Relaxed structures from a DFT study of an O vacancy near the interface of SiO2 on the polar faces of 4H-SiC

They can include metastable forms and reference structures, such as a clean host or a free molecule. Learned potentials proposed many of the starting structures, and made any amorphous part.

A reaction's end (C91H10O63Si120), relaxed in r2SCAN:
284
Lattice="11.0972 0 0 -0.4268 11.089 0 -0.8096 0.6209 25.9901" pbc="T T T"
C 4.032 4.638 0.506
C 3.148 7.632 0.634
C 7.928 1.042 0.738
C 4.886 1.648 0.672
C 0.943 5.301 0.725
C 6.13 6.864 0.699
C 8.241 9.031 0.697
C 10.825 0.115 0.772
C 1.856 2.386 0.767
C 9.982 3.052 0.782
C 7.005 3.891 0.776
C 9.152 6.065 0.821
C 0.157 8.29 0.802
C 5.279 9.823 0.774
C 2.287 10.559 0.764
Si 2.728 5.857 1.168
Si 6.565 2.178 1.349
Si 3.591 2.909 1.251
Si 5.712 5.132 1.291
Si 7.826 7.324 1.349
Si 4.855 8.09 1.331
Si 1.869 8.818 1.347
Si 7.007 10.324 1.271
Si 1.433 0.665 1.385
Si 0.576 3.58 1.383
Si 8.709 4.317 1.393
Si -0.252 6.585 1.432
Si 9.954 9.499 1.373
Si 4.005 11.044 1.364
Si 9.604 1.367 1.496
C 2.733 5.844 3.123
C 6.576 2.152 3.235
C 3.6 2.903 3.171
C 5.712 5.112 3.192
C 7.859 7.319 3.232
C 4.864 8.074 3.214
C 1.888 8.805 3.232
C 7.017 10.313 3.19
C 4.018 11.035 3.241
C 1.452 0.669 3.262
C 9.585 1.388 3.329
C 0.6 3.609 3.261
C 8.718 4.354 3.264
C -0.237 6.571 3.285
C 9.983 9.52 3.255
Si 5.294 3.388 3.842
Si 2.323 4.128 3.823
Si 4.434 6.341 3.819
Si 1.482 7.071 3.849
Si 6.578 8.571 3.834
Si 6.156 0.429 3.859
Si 3.169 1.179 3.857
Si 0.195 1.896 3.92
Si 8.282 2.632 3.89
Si 10.43 4.843 3.89
Si 7.423 5.594 3.852
Si 9.568 7.803 3.885
Si 3.592 9.306 3.863
Si 0.604 10.026 3.878
Si 8.712 10.75 3.895
C 5.308 3.379 5.741
C 2.337 4.125 5.732
C 7.438 5.594 5.743
C 4.45 6.341 5.723
C 1.49 7.072 5.744
C 6.587 8.564 5.732
C 6.166 0.416 5.75
C 3.18 1.171 5.758
C 0.196 1.896 5.793
C 8.293 2.63 5.769
C 10.439 4.848 5.768
C 9.582 7.806 5.766
C 3.604 9.302 5.756
C 0.617 10.028 5.772
C 8.721 10.753 5.775
Si 1.479 0.667 6.402
Si 9.576 1.394 6.385
Si 6.583 2.136 6.376
Si 3.609 2.892 6.384
Si 0.637 3.627 6.381
Si 8.725 4.359 6.371
Si 5.727 5.109 6.357
Si 2.76 5.842 6.379
Si -0.218 6.577 6.369
Si 7.864 7.326 6.359
Si 4.883 8.065 6.366
Si 1.905 8.797 6.386
Si 10.009 9.53 6.396
Si 7.014 10.276 6.391
Si 4.034 11.025 6.387
C 8.74 4.356 8.247
C 5.734 5.107 8.239
C -0.203 6.58 8.245
C 7.873 7.33 8.233
C 1.487 0.669 8.291
C 9.585 1.39 8.257
C 6.589 2.125 8.258
C 3.62 2.884 8.283
C 0.652 3.627 8.258
C 2.767 5.839 8.276
C 4.896 8.062 8.259
C 1.915 8.796 8.275
C 10.02 9.534 8.28
C 7.023 10.279 8.281
C 4.042 11.021 8.282
Si 7.004 3.856 8.836
Si 9.174 6.112 8.827
Si 7.884 0.916 8.913
Si 4.892 1.652 8.937
Si 1.919 2.4 8.926
Si 10.05 3.105 8.852
Si 4.043 4.606 8.916
Si 1.063 5.344 8.911
Si 6.177 6.826 8.879
Si 3.198 7.563 8.909
Si 0.208 8.299 8.9
Si 8.306 9.044 8.9
Si 5.319 9.784 8.914
Si 2.341 10.522 8.914
Si -0.654 11.265 8.908
C 10.072 3.092 10.713
C 7.008 3.845 10.687
C 9.186 6.116 10.676
C 7.898 0.92 10.822
C 1.926 2.406 10.834
C 4.058 4.605 10.824
C 1.072 5.338 10.822
C 6.193 6.82 10.768
C 3.214 7.563 10.81
C 0.215 8.292 10.79
C 8.315 9.042 10.794
C 5.33 9.783 10.815
C 2.348 10.522 10.802
C -0.649 11.271 10.8
C 4.899 1.652 10.864
Si 8.754 4.352 11.107
Si 1.493 0.671 11.414
Si 5.794 5.088 11.385
Si -0.233 6.558 11.404
Si 7.905 7.294 11.384
Si 4.933 8.049 11.436
Si 1.921 8.794 11.414
Si 10.034 9.539 11.396
Si 7.04 10.278 11.437
Si 9.607 1.423 11.454
Si 6.628 2.16 11.45
Si 3.62 2.898 11.506
Si 0.625 3.618 11.465
Si 2.787 5.842 11.454
Si 4.046 11 11.473
C 8.77 4.336 12.832
C 1.504 0.669 13.272
C 5.846 5.072 13.264
C -0.248 6.53 13.31
C 7.933 7.264 13.278
C 1.92 8.791 13.288
C 10.047 9.551 13.264
C 7.049 10.279 13.324
C 9.611 1.449 13.431
C 6.649 2.172 13.381
C 0.594 3.62 13.426
C 2.816 5.858 13.358
C 4.97 8.036 13.351
C 4.056 10.982 13.394
C 3.608 2.914 13.477
Si 7.664 5.434 13.801
Si 9.627 7.808 13.847
Si 8.383 2.876 13.887
Si 10.224 4.79 13.865
Si 4.591 6.294 13.909
Si 1.461 7.074 13.909
Si 6.695 8.522 13.944
Si 0.654 10.031 13.883
Si 8.759 10.774 13.926
Si 6.203 0.429 13.975
Si 3.188 1.135 13.977
Si 0.252 1.863 14.005
Si 5.378 3.406 13.96
Si 3.629 9.204 13.968
Si 2.275 4.201 14.055
C 8.744 4.404 15.157
H 1.324 7.162 15.36
O 4.838 6.154 15.543
O 9.56 7.938 15.477
O 0.712 10.171 15.53
O 6.101 0.455 15.595
O 2.971 1.001 15.609
O 5.559 3.616 15.59
O 7.01 8.566 15.578
O 3.555 8.863 15.564
O 8.762 10.519 15.556
O 0.443 1.626 15.666
O 2.019 4.537 15.667
Si 8.505 9.005 16.114
Si 1.543 0.506 16.233
H 8.721 4.444 16.244
Si 5.229 4.901 16.515
Si 3.426 8.216 17.04
H 10.369 1.769 17.116
Si 2.46 5.186 17.098
O 2.61 6.805 17.124
Si 6.228 0.801 17.159
O 7.434 1.861 17.348
O 3.914 4.546 17.391
O 4.87 1.512 17.716
O 6.301 5.263 17.664
O 4.891 8.082 17.717
O 8.775 8.97 17.673
O 1.186 11.415 17.834
O 2.682 9.328 17.913
O 6.107 10.481 17.916
O 9.992 1.585 17.986
O 1.527 4.686 18.321
Si 8.59 2.217 18.426
O 8.719 3.843 18.572
Si 5.691 9.109 18.683
Si 1.624 10.151 18.8
O 8.989 6.569 18.851
Si 8.524 8.117 19.012
Si 4.506 2.242 19.123
H 0.537 9.226 19.068
O 2.949 2.662 19.268
Si 5.856 5.041 19.251
O 6.938 8.273 19.286
O 5.461 3.487 19.447
Si 1.855 3.786 19.645
Si 8.671 5.135 19.558
H 4.792 5.947 19.674
O 8.13 1.504 19.811
O 4.786 9.53 19.941
O 4.863 1.139 20.238
O 0.485 3.1 20.165
O 7.175 5.278 20.157
O 9.389 8.826 20.157
O 2.424 10.581 20.197
Si 4.002 10.737 20.647
O -0.155 11.066 20.556
O 9.709 4.874 20.759
O 2.396 4.731 20.879
H 0.711 11.148 20.972
Si 9.926 9.957 21.166
Si -0.546 3.608 21.32
Si 8.482 1.249 21.364
O 8.656 10.85 21.634
O 9.552 2.419 21.747
O 0.98 6.759 21.789
O 7.108 1.272 22.236
Si 1.604 5.302 22.183
O 4.478 10.686 22.196
O -0.372 9.101 22.292
O 0.397 4.232 22.509
Si 0.122 7.668 22.825
Si 5.529 11.576 23.073
O 9.907 6.788 23.223
O 2.502 5.549 23.51
O 5.087 1.487 23.951
O 8.792 4.447 24.095
O 1.103 7.912 24.098
O 4.06 3.704 24.222
O 6.19 10.665 24.216
O 9.718 2.021 24.326
O 5.047 5.995 24.312
O 3.906 8.196 24.274
O 6.646 8.247 24.284
O 2.348 10.129 24.33
O -0.037 11.239 24.333
O 2.521 1.622 24.402
O 8.711 10.347 24.383
Si 9.545 5.859 24.484
Si 3.642 5.187 24.606
Si 3.977 2.227 24.799
Si 5.289 7.517 24.823
Si 2.413 8.574 24.779
Si 7.289 9.673 24.826
Si 1.455 11.323 24.917
Si 9.603 11.624 24.906
Si 8.755 3.116 25.049
O 7.398 2.146 25.329
O -0.131 5.653 25.288
O 8.503 6.746 25.362
H 0.97 3.019 25.662
H 6.23 4.498 25.671
H -0.669 8.866 25.697
H 4.442 10.461 25.67

A reaction's end (C91H10O63Si120), relaxed in r2SCAN:
284
Lattice="11.0972 0 0 -0.4268 11.089 0 -0.8096 0.6209 25.9901" pbc="T T T"
C 4.065 4.642 0.497
C 4.939 1.64 0.635
C 3.175 7.634 0.614
C 7.968 1.056 0.719
C 1.89 2.39 0.749
C 0.978 5.314 0.713
C 6.162 6.871 0.689
C 8.282 9.037 0.689
C 10.851 0.124 0.757
C 10.02 3.066 0.773
C 7.037 3.9 0.767
C 9.191 6.079 0.798
C 0.189 8.3 0.793
C 5.309 9.824 0.775
C 2.326 10.57 0.755
Si 3.631 2.904 1.223
Si 2.759 5.862 1.16
Si 6.602 2.184 1.336
Si 5.742 5.138 1.285
Si 7.859 7.33 1.339
Si 4.881 8.093 1.322
Si 1.901 8.827 1.333
Si 7.039 10.331 1.257
Si 1.462 0.669 1.372
Si 0.611 3.591 1.37
Si 8.743 4.329 1.376
Si -0.22 6.595 1.424
Si 9.988 9.509 1.367
Si 4.04 11.05 1.356
Si 9.637 1.378 1.482
C 2.754 5.848 3.117
C 6.598 2.156 3.225
C 3.623 2.902 3.154
C 5.731 5.116 3.187
C 7.879 7.324 3.224
C 4.881 8.076 3.208
C 1.909 8.81 3.224
C 7.038 10.318 3.181
C 4.039 11.041 3.236
C 1.471 0.673 3.253
C 9.604 1.395 3.32
C 0.623 3.615 3.251
C 8.739 4.363 3.251
C -0.218 6.577 3.279
C 10.003 9.526 3.25
Si 5.312 3.391 3.834
Si 2.344 4.13 3.813
Si 7.441 5.599 3.846
Si 4.451 6.345 3.817
Si 1.5 7.076 3.844
Si 6.595 8.576 3.827
Si 6.175 0.434 3.853
Si 3.188 1.182 3.85
Si 0.213 1.901 3.912
Si 8.301 2.638 3.881
Si 10.448 4.849 3.883
Si 9.585 7.809 3.88
Si 3.61 9.311 3.858
Si 0.622 10.03 3.873
Si 8.729 10.756 3.889
C 6.171 0.418 5.748
C 5.314 3.381 5.738
C 2.345 4.126 5.729
C 7.443 5.597 5.74
C 4.455 6.344 5.723
C 1.495 7.074 5.743
C 6.591 8.567 5.73
C 3.185 1.174 5.755
C 0.202 1.899 5.789
C 8.298 2.633 5.764
C 10.444 4.85 5.764
C 9.586 7.808 5.765
C 3.609 9.305 5.755
C 0.623 10.031 5.77
C 8.725 10.756 5.772
Si 1.483 0.669 6.401
Si 9.58 1.397 6.382
Si 6.586 2.139 6.375
Si 3.614 2.893 6.384
Si 0.641 3.629 6.379
Si 8.728 4.362 6.369
Si 5.73 5.111 6.358
Si 2.764 5.844 6.38
Si -0.215 6.579 6.369
Si 7.865 7.328 6.359
Si 4.885 8.068 6.368
Si 1.909 8.799 6.387
Si 10.012 9.533 6.395
Si 7.016 10.279 6.391
Si 4.038 11.027 6.388
C 8.73 4.357 8.248
C 5.725 5.11 8.244
C -0.213 6.58 8.247
C 7.861 7.331 8.237
C 1.479 0.669 8.293
C 9.577 1.391 8.257
C 6.58 2.126 8.26
C 3.612 2.884 8.287
C 0.644 3.626 8.259
C 2.759 5.84 8.281
C 4.885 8.063 8.266
C 1.907 8.796 8.28
C 10.011 9.534 8.282
C 7.012 10.279 8.285
C 4.033 11.02 8.288
Si 6.991 3.857 8.84
Si 9.161 6.113 8.829
Si 7.873 0.917 8.916
Si 4.881 1.65 8.944
Si 1.909 2.398 8.931
Si 10.039 3.106 8.853
Si 4.032 4.605 8.923
Si 1.052 5.343 8.915
Si 6.162 6.829 8.891
Si 3.187 7.564 8.921
Si 0.198 8.299 8.904
Si 8.295 9.044 8.903
Si 5.306 9.782 8.925
Si 2.33 10.521 8.922
Si -0.664 11.265 8.911
C 10.049 3.092 10.715
C 6.981 3.844 10.693
C 9.159 6.115 10.679
C 7.875 0.919 10.827
C 1.904 2.402 10.842
C 4.033 4.601 10.835
C 1.049 5.335 10.828
C 6.16 6.825 10.79
C 3.189 7.561 10.83
C 0.193 8.29 10.797
C 8.291 9.041 10.798
C 5.302 9.779 10.832
C 2.322 10.518 10.815
C -0.67 11.271 10.804
C 4.876 1.644 10.877
Si 8.729 4.35 11.11
Si 1.468 0.668 11.429
Si 5.767 5.086 11.399
Si -0.259 6.555 11.406
Si 7.877 7.294 11.393
Si 1.895 8.792 11.435
Si 10.01 9.538 11.398
Si 7.014 10.275 11.443
Si 9.585 1.423 11.457
Si 6.603 2.158 11.458
Si 3.596 2.891 11.518
Si 0.6 3.614 11.471
Si 2.76 5.836 11.467
Si 4.896 8.054 11.475
Si 4.015 10.992 11.496
C 8.734 4.332 12.834
C 1.468 0.664 13.292
C 5.809 5.07 13.281
C -0.288 6.525 13.309
C 7.893 7.263 13.288
C 1.876 8.784 13.316
C 10.008 9.55 13.265
C 7.011 10.273 13.329
C 9.579 1.448 13.434
C 6.615 2.167 13.392
C 0.558 3.612 13.433
C 2.778 5.848 13.376
C 4.911 8.044 13.423
C 4.009 10.971 13.425
C 3.574 2.904 13.493
Si 7.63 5.431 13.809
Si 9.589 7.806 13.847
Si 8.35 2.873 13.893
Si 10.189 4.785 13.867
Si 4.549 6.286 13.94
Si 1.416 7.061 13.919
Si 0.607 10.027 13.901
Si 8.721 10.775 13.921
Si 6.162 0.419 13.975
Si 3.147 1.128 14.01
Si 0.216 1.856 14.025
Si 5.344 3.4 13.975
Si 6.655 8.52 13.969
Si 2.24 4.185 14.062
Si 3.553 9.205 14.066
C 8.711 4.404 15.159
H 1.262 7.13 15.369
O 9.53 7.943 15.475
O 6.046 0.421 15.593
O 2.919 0.982 15.647
O 5.52 3.605 15.608
O 4.788 6.14 15.571
O 6.982 8.568 15.602
O 0.644 10.166 15.55
O 8.727 10.531 15.551
O 0.4 1.614 15.693
O 1.98 4.48 15.68
O 3.34 8.935 15.693
Si 8.485 9.018 16.114
H 8.69 4.447 16.244
Si 1.489 0.484 16.274
Si 5.182 4.888 16.535
Si 6.229 0.766 17.146
Si 2.408 5.124 17.112
O 2.506 6.734 17.125
H 10.386 1.699 17.169
Si 3.127 8.239 17.165
O 7.449 1.822 17.264
O 3.875 4.519 17.418
O 6.26 5.262 17.673
O 8.789 9.007 17.665
O 4.896 1.474 17.755
O 4.614 8.197 17.816
O 6.114 10.445 17.894
O 1.111 11.384 17.885
O 9.98 1.53 18.033
O 2.096 9.046 18.131
O 1.494 4.589 18.343
Si 8.565 2.208 18.369
O 8.727 3.829 18.454
O 8.954 6.514 18.697
Si 5.657 9.092 18.671
Si 8.534 8.069 18.95
Si 1.327 10.183 19.036
Si 4.532 2.208 19.155
O 6.917 8.194 19.155
O 2.957 2.575 19.28
Si 5.87 5.033 19.27
O 5.441 3.488 19.461
Si 8.694 5.106 19.456
Si 1.88 3.709 19.658
H 4.835 5.954 19.733
O 8.033 1.594 19.768
O 4.875 9.548 19.995
O 7.226 5.225 20.13
O 9.481 8.643 20.095
O 0.526 2.981 20.213
O 2.473 10.574 20.225
O 4.901 1.14 20.3
O 9.781 4.853 20.625
Si -0.681 9.896 20.673
Si 4.048 10.726 20.684
H 0.717 1.286 20.925
O 2.427 4.636 20.892
O 9.153 10.936 21.011
Si 8.636 1.143 21.197
Si -0.55 3.603 21.301
H 1.345 11.347 21.392
O 0.403 11.575 21.474
O 9.542 2.416 21.699
O 1.058 6.701 21.732
O -0.075 9.105 21.996
O 7.353 0.888 22.18
Si 1.637 5.254 22.179
O 4.507 10.653 22.236
O 0.384 4.229 22.49
Si 0.223 7.698 22.705
Si 5.625 11.517 23.057
O 9.983 6.873 23.185
O 2.52 5.504 23.511
O 5.225 1.58 23.805
O 1.165 7.932 24.015
O 8.863 4.495 24.082
O 4.122 3.71 24.218
O 9.785 2.059 24.313
O 5.075 6.005 24.299
O 3.946 8.203 24.259
O 6.683 8.259 24.268
O 2.394 10.135 24.326
O 8.706 10.404 24.316
O 6.158 10.665 24.31
O 2.627 1.594 24.355
Si 9.612 5.927 24.444
O 0 11.236 24.36
Si 3.68 5.183 24.602
Si 4.085 2.211 24.737
Si 5.326 7.526 24.811
Si 2.448 8.576 24.752
Si 7.322 9.684 24.825
Si 1.504 11.333 24.905
Si 9.633 11.647 24.883
Si 8.813 3.153 25.032
O 7.458 2.164 25.309
O -0.08 5.695 25.268
O 8.562 6.793 25.339
H 0.999 3.019 25.644
H 6.257 4.508 25.662
H -0.64 8.874 25.687
H 4.463 10.456 25.673

A reaction's end (C91H10O63Si120), relaxed in r2SCAN:
284
Lattice="11.0972 0 0 -0.4268 11.089 0 -0.8096 0.6209 25.9901" pbc="T T T"
C 4.039 4.649 0.503
C 3.153 7.645 0.619
C 7.937 1.06 0.724
C 4.894 1.657 0.664
C 0.955 5.319 0.718
C 6.138 6.876 0.695
C 8.251 9.041 0.697
C 10.83 0.127 0.764
C 1.862 2.398 0.764
C 9.993 3.068 0.774
C 7.012 3.904 0.771
C 9.164 6.08 0.808
C 0.164 8.302 0.798
C 5.284 9.834 0.777
C 2.292 10.573 0.761
Si 3.598 2.918 1.247
Si 2.737 5.871 1.163
Si 6.572 2.19 1.342
Si 5.719 5.143 1.289
Si 7.834 7.334 1.346
Si 4.86 8.101 1.327
Si 1.876 8.831 1.34
Si 7.014 10.337 1.264
Si 1.438 0.676 1.382
Si 0.585 3.596 1.377
Si 8.718 4.331 1.383
Si -0.243 6.598 1.429
Si 9.962 9.511 1.37
Si 4.01 11.056 1.362
Si 9.612 1.381 1.486
C 2.739 5.853 3.12
C 6.581 2.16 3.23
C 3.604 2.91 3.168
C 5.716 5.12 3.19
C 7.864 7.327 3.228
C 4.867 8.081 3.211
C 1.893 8.813 3.228
C 7.022 10.322 3.185
C 4.021 11.044 3.24
C 1.455 0.678 3.26
C 9.589 1.398 3.322
C 0.605 3.62 3.256
C 8.723 4.364 3.256
C -0.233 6.58 3.282
C 9.988 9.529 3.252
Si 5.298 3.395 3.84
Si 2.327 4.136 3.82
Si 7.428 5.601 3.849
Si 4.438 6.349 3.818
Si 1.486 7.08 3.846
Si 6.582 8.579 3.83
Si 6.16 0.437 3.856
Si 3.172 1.187 3.856
Si 0.198 1.905 3.916
Si 8.287 2.64 3.885
Si 10.433 4.852 3.887
Si 9.572 7.812 3.882
Si 3.596 9.314 3.861
Si 0.608 10.034 3.876
Si 8.716 10.76 3.891
C 6.167 0.42 5.749
C 5.309 3.383 5.74
C 2.338 4.129 5.731
C 7.439 5.598 5.741
C 4.451 6.345 5.723
C 1.491 7.076 5.743
C 6.588 8.568 5.73
C 3.18 1.176 5.758
C 0.197 1.901 5.791
C 8.294 2.634 5.766
C 10.439 4.852 5.766
C 9.583 7.81 5.765
C 3.605 9.307 5.755
C 0.619 10.033 5.771
C 8.722 10.759 5.773
Si 1.479 0.672 6.402
Si 9.577 1.398 6.385
Si 6.584 2.14 6.375
Si 3.61 2.895 6.385
Si 0.637 3.631 6.381
Si 8.726 4.363 6.371
Si 5.728 5.112 6.357
Si 2.761 5.846 6.379
Si -0.217 6.58 6.369
Si 7.865 7.329 6.358
Si 4.884 8.069 6.366
Si 1.906 8.801 6.386
Si 10.009 9.534 6.395
Si 7.014 10.28 6.39
Si 4.035 11.029 6.387
C 8.738 4.355 8.248
C 5.732 5.107 8.24
C -0.205 6.579 8.245
C 7.871 7.33 8.233
C 1.484 0.67 8.292
C 9.583 1.391 8.258
C 6.587 2.126 8.259
C 3.617 2.884 8.285
C 0.65 3.626 8.26
C 2.765 5.838 8.278
C 4.894 8.062 8.26
C 1.913 8.796 8.276
C 10.017 9.534 8.28
C 7.021 10.279 8.282
C 4.04 11.021 8.284
Si 7.001 3.855 8.839
Si 9.171 6.111 8.828
Si 7.881 0.916 8.916
Si 4.889 1.652 8.939
Si 1.916 2.399 8.93
Si 10.047 3.104 8.855
Si 4.04 4.605 8.919
Si 1.06 5.343 8.914
Si 6.175 6.826 8.88
Si 3.196 7.562 8.91
Si 0.205 8.298 8.9
Si 8.303 9.044 8.901
Si 5.316 9.784 8.916
Si 2.338 10.522 8.916
Si -0.657 11.264 8.911
C 10.067 3.088 10.719
C 7.002 3.841 10.691
C 9.18 6.111 10.678
C 7.893 0.917 10.827
C 1.92 2.401 10.841
C 4.052 4.599 10.829
C 1.067 5.333 10.828
C 6.187 6.816 10.771
C 3.21 7.558 10.811
C 0.208 8.287 10.79
C 8.309 9.038 10.795
C 5.324 9.78 10.818
C 2.341 10.52 10.805
C -0.654 11.267 10.804
C 4.893 1.648 10.87
Si 8.749 4.347 11.112
Si 1.486 0.667 11.423
Si 5.788 5.083 11.39
Si -0.239 6.553 11.406
Si 7.899 7.289 11.386
Si 4.927 8.045 11.44
Si 1.915 8.789 11.411
Si 10.027 9.533 11.398
Si 7.035 10.273 11.44
Si 9.602 1.419 11.461
Si 6.621 2.157 11.456
Si 3.613 2.892 11.515
Si 0.619 3.611 11.476
Si 2.781 5.837 11.458
Si 4.039 10.996 11.478
C 8.762 4.328 12.837
C 1.494 0.659 13.285
C 5.836 5.064 13.271
C -0.257 6.522 13.312
C 7.925 7.256 13.282
C 1.912 8.781 13.281
C 10.037 9.542 13.266
C 7.042 10.27 13.328
C 9.603 1.441 13.442
C 6.639 2.166 13.39
C 0.585 3.608 13.445
C 2.808 5.85 13.363
C 4.962 8.03 13.356
C 4.046 10.975 13.4
C 3.596 2.903 13.492
Si 7.655 5.426 13.805
Si 8.374 2.868 13.893
Si 10.216 4.782 13.871
Si 4.582 6.288 13.916
Si 1.453 7.067 13.908
Si 9.618 7.799 13.851
Si 6.686 8.514 13.949
Si 0.645 10.016 13.88
Si 8.751 10.765 13.932
Si 6.194 0.418 13.975
Si 3.176 1.121 13.998
Si 0.242 1.846 14.032
Si 5.366 3.398 13.971
Si 3.615 9.194 13.971
Si 2.267 4.196 14.069
C 8.732 4.399 15.162
H 1.31 7.159 15.358
O 4.828 6.149 15.55
O 9.552 7.928 15.483
O 0.702 10.129 15.526
O 6.097 0.431 15.596
O 2.953 0.966 15.633
O 5.533 3.609 15.604
O 7.004 8.556 15.585
O 3.519 8.849 15.56
O 8.757 10.508 15.566
O 0.423 1.579 15.696
O 2.013 4.539 15.681
Si 8.499 8.993 16.122
H 8.708 4.439 16.248
Si 1.529 0.449 16.254
Si 5.212 4.899 16.526
Si 2.436 5.201 17.113
O 2.542 6.824 17.141
Si 3.36 8.24 17.053
Si 6.233 0.753 17.161
H 10.43 1.605 17.298
O 7.479 1.781 17.339
O 3.898 4.581 17.416
O 4.899 1.495 17.723
O 6.3 5.225 17.672
O 4.828 8.053 17.71
O 8.771 8.958 17.688
O 2.679 9.398 17.908
O 6.098 10.43 17.913
O 1.094 11.335 17.857
O 9.995 1.447 18.151
O 1.512 4.67 18.335
Si 8.572 2.158 18.462
O 8.759 3.774 18.553
Si 5.65 9.059 18.671
O 8.966 6.505 18.763
Si 1.551 10.086 18.883
Si 8.472 8.038 18.976
H 0.654 8.94 19.039
Si 4.503 2.2 19.133
O 2.946 2.635 19.239
O 6.885 8.166 19.213
Si 5.863 5 19.261
O 5.452 3.45 19.463
Si 8.69 5.089 19.516
H -0.623 11.512 19.46
Si 1.866 3.76 19.646
H 4.823 5.919 19.709
O 8.069 1.489 19.847
O 4.803 9.493 19.96
O 7.206 5.204 20.144
O -0.194 10.869 20.064
O 4.83 1.091 20.246
O 0.499 3.062 20.176
O 9.252 8.693 20.211
O 2.413 10.494 20.239
O 9.755 4.883 20.705
Si 3.976 10.682 20.66
O 2.412 4.696 20.883
Si 9.951 9.908 20.998
Si -0.532 3.619 21.311
Si 8.497 1.245 21.384
O 8.817 10.904 21.583
O 9.534 2.453 21.73
O 1.014 6.752 21.756
O -0.233 9.144 22.099
Si 1.623 5.299 22.176
O 4.49 10.646 22.205
O 7.149 1.194 22.274
O 0.398 4.247 22.503
Si 0.171 7.719 22.75
Si 5.518 11.544 23.088
O 9.944 6.873 23.207
O 2.509 5.553 23.508
O 5.078 1.495 23.92
O 1.129 7.978 24.036
O 8.837 4.487 24.085
O 4.079 3.716 24.221
O 9.737 2.042 24.316
O 5.054 6.009 24.307
O 3.923 8.215 24.265
O 6.661 8.254 24.278
O 2.387 10.168 24.342
O 6.158 10.662 24.265
O -0.034 11.232 24.333
O 2.514 1.652 24.405
O 8.695 10.378 24.359
Si 9.581 5.915 24.459
Si 3.652 5.197 24.605
Si 3.981 2.236 24.789
Si 5.3 7.53 24.818
Si 2.431 8.605 24.762
Si 7.293 9.682 24.832
Si 1.46 11.344 24.912
Si 9.607 11.639 24.895
Si 8.777 3.147 25.036
O 7.415 2.172 25.314
O -0.103 5.698 25.272
O 8.53 6.78 25.35
H 0.978 3.029 25.659
H 6.233 4.51 25.666
H -0.662 8.876 25.693
H 4.443 10.472 25.675
